Relaxed point defects in Ca3Nb4O12F2 (C2/c)

Each is one defect in a periodic cell, named by the atoms that it adds and removes. Nearby atoms may have rearranged, and its site needn't be the most stable one. Unless it was free, the lattice is the bulk crystal's, which may come from another functional.

F in place of one Nb atom (Ca24F17Nb31O96, charge -3, atomic moments summing to 0.9 μB), loosely relaxed in r2SCAN:
168
Lattice="0 -11.436 0 0.0079 -5.718 -10.4821 17.7481 2.859 0.0796" pbc="T T T"
F 9.015 -14.187 -10.419
O 6.081 -11.077 -10.353
F 8.94 -8.512 -10.431
O 1.337 -13.98 -10.315
O 1.403 -8.275 -10.313
O 16.431 -9.096 -9.97
O 3.752 -6.599 -9.977
O 16.432 -3.385 -9.962
O 3.446 -14.91 -9.923
O 11.513 -11.951 -9.943
O 11.541 -6.23 -9.943
O 3.872 -12.192 -9.764
O 3.623 -9.372 -9.775
Nb 12.699 -13.198 -9.399
Nb 15.289 -10.357 -9.386
Nb 12.709 -7.486 -9.396
Nb 15.287 -4.645 -9.384
Ca 0.084 -15.862 -9.19
Ca 7.588 -12.799 -9.234
Ca 0.085 -10.146 -9.194
Ca 7.481 -7.1 -9.23
Ca 10.166 -10.011 -9.108
Ca 10.198 -4.313 -9.092
Nb 2.489 -13.287 -8.868
Nb 5.042 -10.343 -8.885
Nb 2.53 -7.483 -8.876
O 6.845 -14.94 -8.663
F 5.446 -15.044 -8.621
O 14.099 -12.206 -8.467
O 13.872 -9.361 -8.469
O 14.108 -6.501 -8.462
O 13.877 -3.639 -8.47
O 1.324 -11.974 -8.362
O 6.227 -9.097 -8.315
O 1.348 -6.215 -8.317
F 8.814 -11.396 -7.863
O 11.708 -8.18 -7.871
F 8.92 -5.741 -7.885
O 11.722 -2.449 -7.861
F 8.979 -14.249 -7.799
O 6.025 -11.875 -7.815
O 16.269 -11.023 -7.847
F 8.932 -8.54 -7.799
O 16.271 -5.315 -7.847
O 1.438 -14.679 -7.721
O 1.435 -8.957 -7.719
O 6.267 -6.158 -7.581
O 11.507 -10.907 -7.323
O 16.442 -8.074 -7.337
O 11.543 -5.191 -7.31
O 16.422 -2.351 -7.346
O 3.616 -13.56 -7.159
O 3.892 -10.681 -7.182
O 3.668 -7.851 -7.213
Nb 15.284 -12.519 -6.774
Nb 12.697 -9.663 -6.772
Nb 15.299 -6.81 -6.765
O 3.862 -5.084 -6.793
Nb 12.717 -3.936 -6.767
Ca 0.065 -7.021 -6.562
Ca 7.487 -4.336 -6.589
Ca 0.093 -12.783 -6.549
Ca 10.15 -12.77 -6.514
Ca 7.508 -9.841 -6.511
Ca 10.167 -7.068 -6.512
Nb 5.041 -12.559 -6.295
Nb 2.492 -9.67 -6.264
Nb 5.102 -6.77 -6.329
Nb 2.495 -4.001 -6.223
O 13.866 -7.799 -5.856
O 13.865 -2.072 -5.852
O 14.086 -10.663 -5.841
O 14.103 -4.946 -5.838
O 6.226 -2.408 -5.809
O 1.338 -10.96 -5.726
O 1.263 -5.239 -5.684
O 6.154 -8.128 -5.602
F 8.823 -5.717 -5.253
F 8.808 -11.4 -5.246
O 6.054 -11.09 -5.21
O 11.705 -8.984 -5.238
F 8.934 -8.573 -5.168
O 16.272 -6.135 -5.225
O 11.718 -3.262 -5.233
F 8.935 -2.892 -5.206
O 16.261 -0.404 -5.237
O 1.438 -8.241 -5.125
O 1.422 -2.546 -5.053
O 6.096 -5.399 -5.046
O 11.488 -11.959 -4.698
O 16.432 -9.095 -4.727
O 11.505 -6.246 -4.699
O 16.415 -3.376 -4.719
O 3.847 -12.232 -4.639
O 3.621 -9.392 -4.541
O 3.619 -3.638 -4.465
O 3.906 -6.527 -4.444
Nb 12.697 -7.491 -4.158
Nb 12.687 -1.763 -4.154
Nb 15.281 -10.353 -4.15
Nb 15.277 -4.641 -4.142
Ca 7.522 -1.55 -3.964
Ca 0.069 -10.15 -3.939
Ca 10.128 -10.085 -3.87
Ca 7.459 -7.238 -3.907
Ca 0.047 -4.402 -3.943
Ca 10.142 -4.374 -3.908
Nb 5.079 -10.399 -3.668
Nb 2.487 -7.499 -3.647
Nb 5.032 -4.667 -3.608
Nb 2.521 -1.787 -3.605
O 13.863 -9.353 -3.236
O 14.092 -6.492 -3.228
O 13.863 -3.635 -3.232
O 14.09 -0.768 -3.23
O 1.347 -11.923 -3.084
O 1.333 -6.21 -3.095
O 6.253 -3.414 -3.125
O 6.272 -9.189 -3.037
O 5.911 -0.545 -2.716
F 8.757 -11.469 -2.618
O 11.721 -8.16 -2.614
F 8.797 -5.736 -2.637
O 16.261 -5.31 -2.605
F 8.949 -2.847 -2.575
O 11.721 -2.429 -2.609
O 16.254 0.412 -2.611
O 1.401 -8.913 -2.481
F 8.943 -8.551 -2.548
O 6.038 -6.109 -2.455
O 1.349 -3.207 -2.46
O 16.419 -8.073 -2.105
O 11.5 -5.169 -2.099
O 16.416 -2.351 -2.101
O 11.495 0.544 -2.089
O 3.875 -10.696 -1.99
O 3.584 -2.153 -1.97
O 3.633 -7.838 -1.942
O 3.882 -4.962 -1.876
Nb 12.699 -9.661 -1.535
Nb 15.282 -6.804 -1.528
Nb 12.698 -3.937 -1.535
Nb 15.277 -1.081 -1.53
Ca 0.066 -7.028 -1.334
Ca 10.18 -7.018 -1.3
Ca 7.507 -4.192 -1.301
Ca 0.07 -1.324 -1.319
Ca 10.157 -1.319 -1.272
Ca 7.539 -9.855 -1.158
Nb 2.494 -9.726 -1.064
Nb 4.987 -6.823 -0.975
Nb 2.459 -3.903 -1.028
Nb 5.139 -1.051 -0.953
O 13.861 -7.792 -0.615
O 14.085 -4.939 -0.603
O 13.862 -2.079 -0.614
O 14.092 0.775 -0.606
O 1.294 -10.966 -0.486
O 6.235 -8.027 -0.475
O 1.336 -5.235 -0.495
O 6.173 -2.483 -0.47
O 6.209 0.153 -0.06
O 11.731 -8.981 0.004
O 16.246 -6.141 0.017
F 8.863 -5.601 -0.028
O 11.711 -3.255 -0.004
O 16.256 -0.421 0.011
F 8.93 0.123 -0.007

O in place of one F atom (Ca24F15Nb32O97, charge -1), relaxed in r2SCAN:
168
Lattice="0 -11.436 0 0.0079 -5.718 -10.4821 17.7481 2.859 0.0796" pbc="T T T"
O 8.949 -14.31 -10.422
O 1.458 -13.918 -10.377
O 6.018 -11.019 -10.44
F 8.954 -8.596 -10.42
O 1.457 -8.2 -10.379
O 6.034 -5.315 -10.421
O 11.531 -11.955 -9.924
O 16.433 -9.072 -9.943
O 11.521 -6.239 -9.935
O 16.438 -3.357 -9.946
O 3.642 -15.066 -9.797
O 3.866 -12.207 -9.804
O 3.649 -9.347 -9.803
O 3.877 -6.503 -9.81
Nb 12.716 -13.202 -9.385
Nb 15.287 -10.349 -9.381
Nb 12.704 -7.479 -9.385
Nb 15.288 -4.631 -9.385
Ca 0.011 -15.847 -9.175
Ca 7.653 -13.022 -9.195
Ca 0.007 -10.13 -9.168
Ca 7.574 -7.236 -9.155
Ca 10.098 -4.295 -9.18
Ca 10.195 -10.094 -9.121
Nb 2.48 -13.214 -8.876
Nb 5.062 -10.355 -8.891
Nb 2.483 -7.495 -8.881
Nb 5.057 -4.631 -8.887
O 14.13 -12.2 -8.464
O 13.887 -9.357 -8.454
O 14.114 -6.48 -8.461
O 13.897 -3.638 -8.452
O 6.242 -14.835 -8.314
O 1.33 -11.939 -8.317
O 6.25 -9.108 -8.346
O 1.336 -6.219 -8.319
O 16.313 -11.056 -7.884
O 16.31 -5.343 -7.887
O 1.457 -14.673 -7.755
O 6.041 -11.841 -7.808
F 8.831 -11.452 -7.84
O 1.461 -8.957 -7.759
F 8.954 -8.555 -7.818
O 11.731 -8.165 -7.845
O 6.022 -6.135 -7.805
F 8.784 -5.725 -7.841
O 11.75 -2.426 -7.832
F 8.955 -2.838 -7.696
O 11.52 -10.9 -7.299
O 16.423 -8.076 -7.321
O 11.506 -5.181 -7.318
O 16.433 -2.357 -7.325
O 3.653 -13.527 -7.182
O 3.882 -10.655 -7.19
O 3.647 -7.812 -7.181
O 3.878 -4.94 -7.185
Nb 15.283 -12.519 -6.766
Nb 12.71 -9.655 -6.758
Nb 15.274 -6.798 -6.764
Nb 12.695 -3.945 -6.774
Ca 7.578 -9.932 -6.551
Ca 0.007 -7.024 -6.552
Ca 10.192 -12.779 -6.483
Ca 0.008 -12.743 -6.547
Ca 10.183 -7.039 -6.521
Ca 7.574 -4.197 -6.511
Nb 5.068 -12.52 -6.274
Nb 2.484 -9.666 -6.26
Nb 5.054 -6.81 -6.267
Nb 2.482 -3.944 -6.258
O 14.114 -10.661 -5.841
O 13.88 -7.789 -5.83
O 14.107 -4.944 -5.845
O 13.89 -2.07 -5.827
O 1.334 -10.94 -5.702
O 6.245 -8.057 -5.726
O 1.335 -5.22 -5.698
O 6.255 -2.325 -5.708
O 16.301 -6.088 -5.269
O 16.307 -0.369 -5.269
F 8.808 -11.42 -5.224
O 6.034 -11.026 -5.183
O 11.732 -8.98 -5.218
F 8.949 -8.595 -5.232
F 8.818 -5.698 -5.222
O 6.035 -5.326 -5.176
O 11.727 -3.262 -5.226
O 1.459 -13.923 -5.135
O 1.452 -8.209 -5.139
F 8.95 -2.882 -5.131
O 11.514 -11.964 -4.681
O 16.43 -9.073 -4.704
O 11.506 -6.246 -4.693
O 16.424 -3.353 -4.71
O 3.873 -12.219 -4.582
O 3.649 -9.347 -4.563
O 3.872 -6.502 -4.572
O 3.654 -3.631 -4.563
Nb 15.275 -4.629 -4.152
Nb 15.283 -10.349 -4.144
Nb 12.693 -7.486 -4.127
Nb 12.706 -1.774 -4.138
Ca 0.006 -10.127 -3.939
Ca 10.18 -10.094 -3.882
Ca 7.573 -7.234 -3.924
Ca 0.004 -4.409 -3.933
Ca 10.19 -4.389 -3.855
Ca 7.578 -1.513 -3.895
Nb 5.064 -10.343 -3.637
Nb 2.472 -7.493 -3.643
Nb 5.055 -4.637 -3.641
Nb 2.487 -1.77 -3.641
O 13.886 -9.354 -3.219
O 14.11 -6.482 -3.225
O 13.878 -3.638 -3.218
O 14.11 -0.767 -3.219
O 1.337 -11.932 -3.083
O 6.245 -9.098 -3.092
O 1.324 -6.217 -3.084
O 6.25 -3.395 -3.101
F 8.952 -8.563 -2.668
O 16.301 -5.331 -2.652
O 6.004 -11.867 -2.585
O 11.73 -8.169 -2.591
O 6.02 -6.134 -2.562
F 8.789 -5.74 -2.603
O 11.725 -2.456 -2.605
F 8.819 -0.024 -2.606
O 16.305 0.378 -2.646
O 1.446 -8.954 -2.519
O 1.452 -3.231 -2.519
F 8.951 -2.847 -2.543
O 16.433 -8.07 -2.088
O 11.521 -5.19 -2.065
O 16.425 -2.357 -2.086
O 11.515 0.532 -2.066
O 3.867 -4.927 -1.956
O 3.879 -10.644 -1.943
O 3.622 -7.802 -1.944
O 3.64 -2.084 -1.938
Nb 12.71 -9.664 -1.52
Nb 15.286 -6.792 -1.528
Nb 12.703 -3.95 -1.519
Nb 15.28 -1.08 -1.521
Ca 0.001 -7.021 -1.31
Ca 7.576 -4.205 -1.286
Ca 0.007 -1.301 -1.315
Ca 10.185 -1.345 -1.251
Ca 7.65 -9.84 -1.213
Ca 10.101 -7.16 -1.182
Nb 2.474 -9.656 -1.021
Nb 5.03 -6.799 -1.02
Nb 2.471 -3.936 -1.02
Nb 5.058 -1.08 -1.026
O 13.898 -7.782 -0.599
O 14.114 -4.944 -0.596
O 13.883 -2.069 -0.591
O 14.125 0.77 -0.605
O 1.329 -10.935 -0.46
O 6.161 -8.07 -0.458
O 1.326 -5.214 -0.46
O 6.244 -2.331 -0.485
O 11.786 -8.998 0.039
O 16.309 -6.083 -0.028
F 8.81 -5.634 0.021
O 11.724 -3.254 0.013
O 16.306 -0.376 -0.024
F 8.789 -0.068 0.015

O in place of one Ca atom (Ca23F16Nb32O97, charge +2), loosely relaxed in r2SCAN:
168
Lattice="0 -11.436 0 0.0079 -5.718 -10.4821 17.7481 2.859 0.0796" pbc="T T T"
O 1.561 -13.848 -10.461
O 0.612 -16.629 -10.449
F 8.955 -14.312 -10.415
O 6.111 -10.988 -10.367
F 8.965 -8.581 -10.423
O 1.503 -8.186 -10.391
O 6.044 -5.308 -10.41
O 16.476 -3.327 -10.036
O 11.493 -11.956 -9.938
O 16.418 -9.07 -9.93
O 11.512 -6.255 -9.921
O 3.649 -15.092 -9.794
O 3.913 -12.226 -9.79
O 3.685 -9.375 -9.812
O 3.904 -6.505 -9.816
O 17.279 -13.717 -9.697
Nb 12.694 -13.189 -9.4
Nb 15.282 -10.355 -9.357
Nb 12.619 -7.587 -9.42
Nb 15.043 -4.914 -9.275
Ca 0.016 -10.129 -9.185
Ca 7.597 -7.223 -9.152
Ca 7.604 -12.961 -9.12
Ca 10.159 -10.11 -9.122
Ca 10.197 -4.369 -9.109
Nb 2.541 -7.528 -8.858
Nb 5.081 -4.653 -8.856
Nb 2.453 -13.217 -8.847
Nb 5.047 -10.336 -8.81
O 14.094 -12.2 -8.486
O 13.838 -9.333 -8.478
O 14.122 -6.461 -8.512
O 13.907 -3.63 -8.491
O 6.256 -14.824 -8.338
O 1.344 -11.904 -8.317
O 6.228 -9.078 -8.298
O 1.455 -6.24 -8.287
O 16.327 -5.345 -7.911
O 6.053 -11.834 -7.784
F 8.811 -11.453 -7.839
O 16.201 -10.966 -7.809
O 1.494 -9.004 -7.777
F 8.954 -8.556 -7.804
O 11.708 -8.155 -7.831
O 6.053 -6.128 -7.789
F 8.82 -5.723 -7.839
F 8.967 -2.844 -7.79
O 11.747 -2.46 -7.848
O 1.469 -14.601 -7.729
O 11.502 -10.902 -7.318
O 16.446 -8.064 -7.319
O 11.55 -5.174 -7.302
O 16.336 -2.434 -7.336
O 3.696 -13.524 -7.193
O 3.893 -10.67 -7.152
O 3.682 -7.843 -7.15
O 3.896 -4.939 -7.17
Nb 15.295 -12.538 -6.809
Nb 12.706 -9.676 -6.769
Nb 15.323 -6.813 -6.691
Nb 12.698 -3.91 -6.716
Ca 0.021 -12.772 -6.562
Ca 0.017 -6.912 -6.623
Ca 10.183 -12.77 -6.496
Ca 7.592 -9.904 -6.522
Ca 10.175 -7.045 -6.489
Ca 7.584 -4.194 -6.512
Nb 5.068 -12.537 -6.259
Nb 2.466 -9.685 -6.256
Nb 5.07 -6.799 -6.251
Nb 2.469 -3.93 -6.286
O 13.887 -7.796 -5.858
O 14.162 -4.938 -5.878
O 14.071 -10.668 -5.813
O 13.847 -2.066 -5.842
O 1.333 -10.951 -5.655
O 6.253 -8.04 -5.69
O 1.348 -5.209 -5.674
O 6.272 -2.326 -5.704
O 16.282 -0.398 -5.275
F 8.81 -11.407 -5.224
O 6.041 -11.006 -5.182
O 11.731 -8.971 -5.233
F 8.953 -8.58 -5.177
O 1.421 -8.173 -5.2
O 16.321 -6.143 -5.217
F 8.807 -5.694 -5.214
O 6.028 -5.306 -5.165
O 11.715 -3.275 -5.2
F 8.955 -2.865 -5.174
O 1.464 -13.906 -5.109
O 11.496 -11.955 -4.689
O 16.431 -9.091 -4.689
O 11.52 -6.235 -4.696
O 16.452 -3.377 -4.705
O 3.894 -12.203 -4.561
O 3.869 -6.48 -4.558
O 3.657 -3.603 -4.57
O 3.603 -9.339 -4.524
Nb 15.268 -10.372 -4.171
Nb 12.693 -7.492 -4.156
Nb 12.703 -1.747 -4.151
Nb 15.294 -4.633 -4.148
Ca 0.019 -10.196 -3.877
Ca 10.178 -10.084 -3.884
Ca 7.575 -7.229 -3.897
Ca 10.169 -4.373 -3.871
Ca 17.747 -1.551 -3.859
Ca 7.579 -1.499 -3.902
Nb 2.433 -7.473 -3.753
Nb 5.061 -10.362 -3.665
Nb 5.052 -4.591 -3.646
Nb 2.498 -1.765 -3.633
O 13.892 -9.356 -3.211
O 14.116 -6.492 -3.25
O 13.888 -3.645 -3.231
O 14.091 -0.767 -3.196
O 6.212 -9.1 -3.084
O 1.314 -6.246 -3.064
O 6.251 -3.361 -3.093
O 1.381 -11.932 -2.962
O 16.297 0.314 -2.689
O 6.009 -11.814 -2.55
F 8.803 -11.436 -2.604
F 8.942 -8.558 -2.559
O 11.719 -8.167 -2.612
F 8.812 -5.724 -2.598
O 16.308 -5.362 -2.645
F 8.96 -2.82 -2.565
O 11.738 -2.448 -2.609
O 1.49 -8.981 -2.508
O 6.068 -6.08 -2.549
O 1.45 -3.229 -2.509
O 11.522 -5.203 -2.091
O 16.414 -2.384 -2.081
O 11.517 0.533 -2.068
O 16.447 -8.113 -1.996
O 3.716 -7.779 -1.954
O 3.677 -2.112 -1.956
O 3.83 -10.655 -1.884
O 3.901 -4.948 -1.937
Nb 12.716 -3.96 -1.568
Nb 12.691 -9.641 -1.544
Nb 15.258 -6.797 -1.546
Nb 15.27 -1.105 -1.543
Ca 0.01 -1.52 -1.41
Ca 7.571 -9.915 -1.284
Ca 10.167 -7.06 -1.258
Ca 7.605 -4.162 -1.298
Ca 10.179 -1.326 -1.275
Ca 17.723 -4.172 -1.205
Nb 2.803 -9.227 -1.131
Nb 2.488 -3.947 -1.018
Nb 5.056 -1.097 -1.007
Nb 5.175 -6.646 -0.941
O 13.873 -7.786 -0.604
O 14.082 -4.942 -0.61
O 13.883 -2.071 -0.584
O 14.122 0.791 -0.589
O 6.265 -8.006 -0.481
O 1.327 -5.209 -0.47
O 6.266 -2.322 -0.471
O 16.31 -0.307 -0.054
O 11.727 -8.98 0.007
O 16.233 -6.082 -0.039
F 8.802 -5.7 0.015
O 11.687 -3.263 -0.015
F 8.819 0.026 0.017

O in place of one Ca atom (Ca23F16Nb32O97, charge -2), loosely relaxed in r2SCAN:
168
Lattice="0 -11.436 0 0.0079 -5.718 -10.4821 17.7481 2.859 0.0796" pbc="T T T"
O 11.734 -14.732 -10.428
O 1.436 -13.902 -10.377
O 6.019 -11.009 -10.422
F 8.953 -8.629 -10.423
O 1.453 -8.189 -10.361
O 16.449 -9.072 -9.966
O 11.523 -6.262 -9.95
O 16.445 -3.355 -9.958
O 11.513 -11.994 -9.936
O 3.855 -6.497 -9.871
O 3.631 -15.031 -9.844
O 3.885 -12.204 -9.794
O 3.642 -9.323 -9.811
Nb 12.716 -13.223 -9.369
Nb 15.3 -10.345 -9.403
Nb 12.725 -7.488 -9.397
Nb 15.303 -4.634 -9.398
Ca 0.032 -15.825 -9.178
Ca 0.039 -10.104 -9.182
Ca 7.591 -13.027 -9.068
Ca 10.185 -10.131 -9.139
Ca 7.594 -7.265 -9.136
Ca 10.104 -4.415 -9.055
Nb 2.473 -13.205 -8.879
Nb 5.052 -10.332 -8.893
Nb 2.501 -7.458 -8.885
Nb 5.067 -4.596 -8.891
O 14.124 -12.201 -8.474
O 13.901 -9.362 -8.471
O 14.126 -6.487 -8.466
O 13.907 -3.644 -8.473
O 6.148 -14.726 -8.391
O 6.256 -9.091 -8.382
O 1.347 -11.898 -8.336
O 1.326 -6.197 -8.347
F 8.983 -5.996 -7.955
F 9.099 -14.194 -7.894
F 8.809 -11.451 -7.852
O 16.303 -11.035 -7.888
O 11.768 -8.173 -7.854
O 5.951 -6.183 -7.917
O 16.32 -5.332 -7.893
O 6.038 -11.792 -7.806
F 8.985 -8.671 -7.812
O 11.808 -2.419 -7.787
O 1.419 -14.611 -7.741
O 1.465 -8.908 -7.749
O 11.525 -10.904 -7.324
O 16.447 -8.06 -7.346
O 11.554 -5.192 -7.315
O 3.748 -4.913 -7.316
O 16.438 -2.344 -7.34
O 3.624 -13.512 -7.173
O 3.862 -10.608 -7.201
O 3.668 -7.77 -7.171
Nb 15.289 -12.508 -6.774
Nb 12.719 -9.668 -6.778
Nb 15.298 -6.793 -6.767
Nb 12.737 -3.955 -6.76
Ca 0.022 -12.715 -6.573
Ca 7.555 -9.94 -6.569
Ca 0.024 -6.995 -6.568
Ca 10.156 -12.792 -6.513
Ca 10.213 -7.129 -6.499
Nb 5.029 -12.465 -6.272
Nb 2.486 -9.615 -6.254
Nb 5.098 -6.76 -6.308
Nb 2.487 -3.908 -6.254
O 14.121 -10.665 -5.85
O 14.165 -4.949 -5.857
O 6.271 -8.051 -5.799
O 13.915 -7.808 -5.842
O 13.915 -2.073 -5.832
O 1.325 -10.885 -5.704
O 1.317 -5.183 -5.72
O 5.602 -4.744 -5.721
O 6.22 -2.171 -5.643
O 16.327 -6.099 -5.263
O 16.303 -0.373 -5.266
F 8.777 -11.42 -5.237
O 5.969 -10.915 -5.222
O 11.743 -8.991 -5.232
F 8.952 -8.703 -5.194
O 11.805 -3.321 -5.183
O 1.411 -13.874 -5.134
O 1.475 -8.137 -5.147
F 8.993 -5.952 -5.132
F 9.138 -2.734 -5.087
O 6.463 -5.527 -4.821
O 11.528 -11.983 -4.706
O 16.428 -9.069 -4.711
O 11.615 -6.239 -4.707
O 16.45 -3.357 -4.7
O 3.845 -12.154 -4.568
O 3.944 -6.452 -4.567
O 3.633 -9.291 -4.549
O 3.533 -3.589 -4.507
Nb 15.288 -10.35 -4.148
Nb 12.739 -7.512 -4.139
Nb 15.305 -4.635 -4.144
Nb 12.714 -1.789 -4.145
Ca 10.115 -4.428 -3.971
Ca 10.191 -10.153 -3.911
Ca 0.019 -10.118 -3.914
Ca 7.631 -7.315 -3.92
Ca 0.027 -4.38 -3.94
Ca 7.611 -1.594 -3.927
Nb 5.055 -10.313 -3.655
Nb 2.513 -7.451 -3.652
Nb 5.048 -4.634 -3.659
Nb 2.473 -1.752 -3.657
O 13.881 -9.378 -3.212
O 14.14 -6.497 -3.223
O 13.898 -3.654 -3.216
O 14.126 -0.778 -3.231
O 1.322 -11.907 -3.083
O 6.251 -9.076 -3.089
O 1.368 -6.169 -3.095
O 6.189 -3.36 -3.101
O 6.034 -11.817 -2.606
F 9.001 -8.617 -2.577
O 11.753 -8.157 -2.583
F 8.799 -5.774 -2.569
O 16.317 -5.342 -2.638
O 11.761 -2.424 -2.577
F 8.826 -0.066 -2.627
O 16.302 0.388 -2.644
O 1.457 -8.889 -2.527
O 6.045 -6.086 -2.482
O 1.412 -3.177 -2.487
F 8.946 -2.91 -2.524
O 16.424 -8.08 -2.086
O 11.492 -5.185 -2.088
O 16.439 -2.35 -2.1
O 11.504 0.528 -2.069
O 3.864 -10.632 -1.966
O 3.655 -7.782 -1.95
O 3.867 -4.885 -1.985
O 3.637 -2.06 -1.949
Nb 12.688 -9.668 -1.503
Nb 15.278 -6.807 -1.519
Nb 12.693 -3.959 -1.537
Nb 15.284 -1.083 -1.536
Ca 7.572 -9.939 -1.314
Ca 0.037 -7.002 -1.338
Ca 7.544 -4.247 -1.304
Ca 10.17 -1.371 -1.25
Ca 0.031 -1.302 -1.323
Ca 10.168 -7.082 -1.247
Nb 5.067 -1.06 -1.054
Nb 2.481 -9.635 -1.031
Nb 5.069 -6.812 -0.994
Nb 2.479 -3.903 -1.032
O 13.884 -7.806 -0.591
O 14.107 -4.955 -0.612
O 13.897 -2.084 -0.598
O 14.112 0.764 -0.609
O 1.316 -10.904 -0.485
O 6.272 -8.046 -0.475
O 1.343 -5.196 -0.476
O 6.261 -2.304 -0.512
F 8.93 -8.637 0.018
O 16.298 -6.1 -0.021
F 8.792 -5.737 0.028
O 11.739 -3.281 0.017
O 16.305 -0.38 -0.032
F 8.777 -0.003 -0.033
O 5.997 0.448 0.008

O in place of one Ca atom (Ca23F16Nb32O97, charge -4), loosely relaxed in r2SCAN:
168
Lattice="0 -11.436 0 0.0079 -5.718 -10.4821 17.7481 2.859 0.0796" pbc="T T T"
F 8.937 -14.313 -10.425
O 6.12 -11.098 -10.392
F 8.935 -8.601 -10.433
O 6.084 -5.362 -10.403
O 15.971 -3.082 -10.175
O 11.457 -11.948 -9.899
O 3.746 -9.426 -9.913
O 16.397 -9.007 -9.861
O 11.481 -6.232 -9.892
O 3.689 -15.057 -9.788
O 3.942 -12.224 -9.816
O 3.878 -6.484 -9.84
Nb 12.664 -13.191 -9.372
Nb 15.292 -10.338 -9.334
Nb 12.688 -7.472 -9.347
Nb 15.318 -4.511 -9.334
Ca 7.541 -12.937 -9.185
Ca 0.029 -10.017 -9.16
Ca 7.541 -7.24 -9.194
Ca 10.178 -10.076 -9.109
O 0.289 -7.17 -9.12
Ca 10.169 -4.364 -9.1
Nb 2.464 -13.209 -8.928
Nb 5.064 -10.357 -8.917
Nb 2.161 -7.239 -8.922
Nb 5.091 -4.647 -8.896
O 14.066 -12.193 -8.463
O 13.793 -3.639 -8.451
O 6.323 -14.837 -8.406
O 1.358 -11.865 -8.412
O 13.819 -9.341 -8.449
O 6.282 -9.115 -8.382
O 14.065 -6.493 -8.415
F 8.821 -11.459 -7.859
O 1.572 -8.912 -7.852
F 8.825 -5.751 -7.856
O 1.428 -14.542 -7.814
O 6.08 -11.835 -7.77
F 8.941 -8.559 -7.798
O 11.678 -8.17 -7.838
O 6.11 -6.133 -7.802
O 1.961 -5.742 -7.831
F 8.944 -2.839 -7.787
O 11.683 -2.441 -7.838
O 16.15 -10.895 -7.714
O 16.106 -5.195 -7.653
O 3.702 -13.534 -7.258
O 11.49 -10.9 -7.279
O 16.474 -7.963 -7.304
O 11.48 -5.172 -7.269
O 16.321 -2.353 -7.331
O 3.929 -10.645 -7.202
O 3.667 -7.784 -7.176
O 4.147 -4.852 -7.079
Nb 15.266 -12.489 -6.767
Nb 12.691 -9.653 -6.738
Ca 0.057 -6.786 -6.693
Nb 15.263 -6.759 -6.715
Nb 12.691 -3.936 -6.734
Ca 0.092 -12.697 -6.642
Ca 10.171 -12.778 -6.475
Ca 7.53 -9.928 -6.545
Ca 10.183 -7.065 -6.473
Ca 7.525 -4.225 -6.539
Nb 2.415 -4.084 -6.473
Nb 5.048 -12.561 -6.289
Nb 2.553 -9.59 -6.311
Nb 5.05 -6.811 -6.305
O 1.376 -10.878 -5.787
O 14.052 -10.645 -5.766
O 6.248 -8.078 -5.756
O 13.839 -7.791 -5.813
O 14.032 -4.944 -5.756
O 13.826 -2.057 -5.83
O 6.256 -2.367 -5.743
O 1.276 -5.143 -5.523
O 1.521 -13.912 -5.303
F 8.821 -11.398 -5.228
O 11.69 -8.951 -5.225
F 8.933 -8.587 -5.179
O 1.453 -8.164 -5.202
F 8.84 -5.68 -5.238
O 11.677 -3.222 -5.222
F 8.922 -2.871 -5.171
O 16.216 -0.451 -5.162
O 6.077 -11.084 -5.149
O 16.188 -6.194 -5.1
O 6.109 -5.404 -5.11
O 16.467 -9.135 -4.752
O 11.496 -11.942 -4.657
O 11.51 -6.226 -4.654
O 3.677 -3.685 -4.706
O 16.43 -3.423 -4.684
O 3.893 -12.218 -4.615
O 3.661 -9.355 -4.582
O 3.867 -6.512 -4.579
Nb 15.304 -10.352 -4.109
Nb 12.716 -7.466 -4.111
Nb 15.274 -4.663 -4.072
Nb 12.698 -1.752 -4.13
Ca 0.078 -10.205 -3.984
Ca 7.513 -7.206 -3.952
Ca 10.184 -10.062 -3.857
Ca 10.179 -4.355 -3.865
Ca 7.513 -1.505 -3.912
Nb 2.462 -1.853 -3.757
Ca 17.703 -1.605 -3.786
Nb 2.46 -7.515 -3.661
Nb 5.02 -4.622 -3.69
Nb 5.064 -10.383 -3.64
O 13.883 -9.348 -3.187
O 13.843 -3.623 -3.199
O 6.25 -3.39 -3.151
O 14.085 -0.751 -3.164
O 1.295 -12.062 -3.102
O 6.249 -9.103 -3.142
O 14.081 -6.498 -3.131
O 1.279 -6.308 -3.016
O 1.607 -3.4 -2.742
F 8.823 -11.46 -2.617
O 1.515 -9.056 -2.588
F 8.918 -8.555 -2.56
O 11.675 -8.196 -2.63
F 8.823 -5.739 -2.627
F 8.933 -2.834 -2.556
O 11.696 -2.447 -2.61
O 6.058 -11.799 -2.517
O 6.089 -6.1 -2.53
O 16.217 -5.277 -2.508
O 16.283 0.444 -2.549
O 16.467 -7.999 -2.162
O 3.776 -2.136 -2.128
O 3.693 -7.819 -2
O 11.488 -5.185 -2.046
O 3.934 -4.979 -1.992
O 16.371 -2.303 -2.002
O 11.502 0.535 -2.043
O 3.903 -10.666 -1.942
Nb 12.691 -9.643 -1.498
Nb 12.69 -3.943 -1.503
Nb 15.237 -1.008 -1.455
Nb 15.322 -6.83 -1.393
Ca 7.522 -9.95 -1.314
Ca 10.171 -7.066 -1.259
Ca 7.512 -4.214 -1.328
Ca 10.187 -1.346 -1.243
Ca 17.708 -4.111 -1.139
Nb 2.502 -3.926 -1.086
Nb 2.488 -9.657 -0.998
Nb 5.064 -6.813 -1.049
Nb 4.969 -1.117 -1.005
Ca 17.733 1.743 -1.008
O 13.734 -7.728 -0.649
O 13.844 -2.042 -0.569
O 6.252 -8.083 -0.521
O 1.247 -5.099 -0.478
O 14.047 -4.914 -0.54
O 6.228 -2.34 -0.511
O 14.038 0.79 -0.524
O 1.445 -10.954 -0.381
O 1.788 -2.323 -0.304
O 1.592 -8.054 -0.062
O 11.665 -8.961 0.016
O 16.285 -5.996 0.034
F 8.823 -5.685 -0.008
O 11.68 -3.227 0.004
F 8.821 0.028 0.001
O 16.247 -0.288 0.067
